Relaxed structures from a DFT study of the asymmetric 43.2° grain boundary (5 -8 4)/(-10 -2 1) (Σ35) in fcc Cu

They can include metastable forms and reference structures, such as a clean host or a free molecule. Learned potentials proposed many of the starting structures, and made any amorphous part.

A form of the boundary (Cu173), relaxed in r2SCAN:
173
Lattice="7.9954 0 0.0064 3.9977 8.1929 -0.0036 -2.6245 1.1488 30.7365" pbc="T T T"
Cu 5.997 4.096 0
Cu 7.587 6.031 0.143
Cu 9.193 7.994 0.354
Cu 6.805 1.763 0.574
Cu 8.406 3.706 0.744
Cu 9.982 5.64 0.854
Cu 11.594 7.601 1.03
Cu 1.21 1.379 1.233
Cu 2.81 3.336 1.413
Cu 4.399 5.261 1.522
Cu 6.002 7.209 1.702
Cu 3.608 0.981 1.927
Cu 5.215 2.925 2.139
Cu 6.8 4.845 2.257
Cu 8.378 6.806 2.405
Cu 6.01 0.574 2.636
Cu 7.624 2.551 2.893
Cu 9.211 4.477 3.06
Cu 10.773 6.409 3.09
Cu 0.426 0.194 3.276
Cu 2.023 2.185 3.489
Cu 3.635 4.132 3.669
Cu 5.212 6.016 3.757
Cu 6.799 8.011 3.992
Cu 4.418 1.714 4.215
Cu 6.026 3.677 4.458
Cu 7.57 5.594 4.475
Cu 9.132 7.552 4.651
Cu 6.846 1.317 4.916
Cu 3.579 7.147 5.247
Cu 10.009 5.287 5.419
Cu 1.244 1.087 5.508
Cu 8.357 3.431 5.472
Cu 2.919 2.988 5.672
Cu 5.951 6.822 5.945
Cu 4.491 4.912 5.965
Cu 5.265 2.363 6.447
Cu 3.446 0.597 6.607
Cu 8.131 6.349 6.652
Cu 9.89 8.135 6.829
Cu 7.456 1.995 7.337
Cu 4.368 7.977 7.29
Cu 6.6 4.369 7.486
Cu 1.818 2.368 7.63
Cu 3.956 3.608 7.882
Cu 9.204 4.712 7.911
Cu 3.35 5.964 8.1
Cu 6.038 6.656 8.403
Cu 8.4 7.45 8.709
Cu 10.714 8.297 9.027
Cu 3.523 1.5 9.146
Cu 1.138 0.768 9.242
Cu 5.825 2.422 9.17
Cu 8.218 3.065 9.479
Cu 5.087 4.719 9.743
Cu 2.604 3.863 9.758
Cu 7.532 5.388 9.894
Cu 9.902 6.195 10.176
Cu 4.311 6.965 10.353
Cu 6.747 7.74 10.584
Cu 5.092 0.418 10.794
Cu -0.518 1.216 11.013
Cu 1.927 1.949 11.163
Cu 4.313 2.738 11.227
Cu 6.662 3.512 11.391
Cu 1.054 4.267 11.613
Cu 3.501 5.047 11.764
Cu 5.908 5.81 11.914
Cu 8.306 6.591 12.114
Cu 2.701 7.388 12.29
Cu 5.103 8.161 12.468
Cu 3.505 0.762 12.682
Cu 5.885 1.565 12.872
Cu 0.297 2.34 13.046
Cu 2.711 3.114 13.2
Cu 5.096 3.883 13.355
Cu 7.481 4.656 13.53
Cu 1.899 5.435 13.693
Cu 4.302 6.216 13.858
Cu 6.698 6.993 14.039
Cu 9.097 7.777 14.226
Cu 3.498 8.559 14.4
Cu 1.898 1.149 14.586
Cu 4.294 1.933 14.781
Cu 6.692 2.715 14.957
Cu 1.103 3.495 15.122
Cu 3.503 4.272 15.287
Cu 5.89 5.044 15.453
Cu 8.291 5.821 15.617
Cu 2.702 6.601 15.783
Cu 5.1 7.383 15.959
Cu 7.495 8.167 16.154
Cu 5.895 0.756 16.339
Cu 0.296 1.539 16.513
Cu 2.695 2.323 16.701
Cu 5.091 3.1 16.882
Cu 7.494 3.881 17.047
Cu 1.912 4.66 17.21
Cu 4.297 5.433 17.384
Cu 6.682 6.202 17.54
Cu 9.096 6.976 17.694
Cu 3.508 7.751 17.868
Cu 5.889 8.553 18.057
Cu 4.29 1.155 18.272
Cu 6.693 1.928 18.45
Cu 1.088 2.725 18.626
Cu 3.485 3.506 18.826
Cu 5.892 4.269 18.975
Cu 8.339 5.049 19.126
Cu 2.732 5.804 19.348
Cu 5.08 6.578 19.512
Cu 7.466 7.367 19.576
Cu 1.916 8.1 19.72
Cu 4.301 8.898 19.946
Cu 2.646 1.576 20.156
Cu 5.083 2.351 20.386
Cu -0.508 3.121 20.563
Cu 1.861 3.928 20.846
Cu 4.306 4.597 20.997
Cu 6.79 5.453 20.982
Cu 1.175 6.251 21.261
Cu 8.255 8.548 21.498
Cu 3.568 6.894 21.57
Cu 5.87 7.815 21.593
Cu -1.321 1.019 21.713
Cu 0.993 1.866 22.031
Cu 3.355 2.66 22.336
Cu 6.044 3.352 22.64
Cu 0.189 4.603 22.829
Cu 5.437 5.708 22.857
Cu 7.575 6.948 23.11
Cu 2.793 4.946 23.254
Cu 5.026 1.339 23.449
Cu 1.937 7.321 23.403
Cu -0.496 1.181 23.911
Cu 1.262 2.966 24.088
Cu 5.948 8.718 24.132
Cu 4.128 6.953 24.292
Cu 3.442 2.494 24.795
Cu 4.902 4.404 24.775
Cu 6.474 6.328 25.068
Cu 8.15 8.229 25.232
Cu -0.616 4.029 25.321
Cu 1.037 5.885 25.268
Cu 5.814 2.169 25.493
Cu 2.547 7.999 25.823
Cu 0.261 1.764 26.089
Cu 1.823 3.722 26.264
Cu 3.367 5.639 26.282
Cu 4.975 7.602 26.525
Cu 2.595 1.305 26.748
Cu 4.182 3.299 26.982
Cu 5.759 5.184 27.071
Cu 7.37 7.131 27.251
Cu 8.967 9.122 27.464
Cu -1.379 2.907 27.649
Cu 0.183 4.839 27.68
Cu 1.77 6.765 27.846
Cu 3.384 8.742 28.104
Cu 1.015 2.51 28.335
Cu 2.593 4.471 28.482
Cu 4.178 6.391 28.6
Cu 5.785 8.335 28.812
Cu 3.391 2.107 29.038
Cu 4.994 4.055 29.217
Cu 6.583 5.98 29.326
Cu 8.184 7.937 29.507
Cu -2.2 1.715 29.709
Cu -0.589 3.676 29.885
Cu 0.987 5.61 29.996
Cu 2.588 7.553 30.165
Cu 0.2 1.321 30.386
Cu 1.807 3.285 30.597
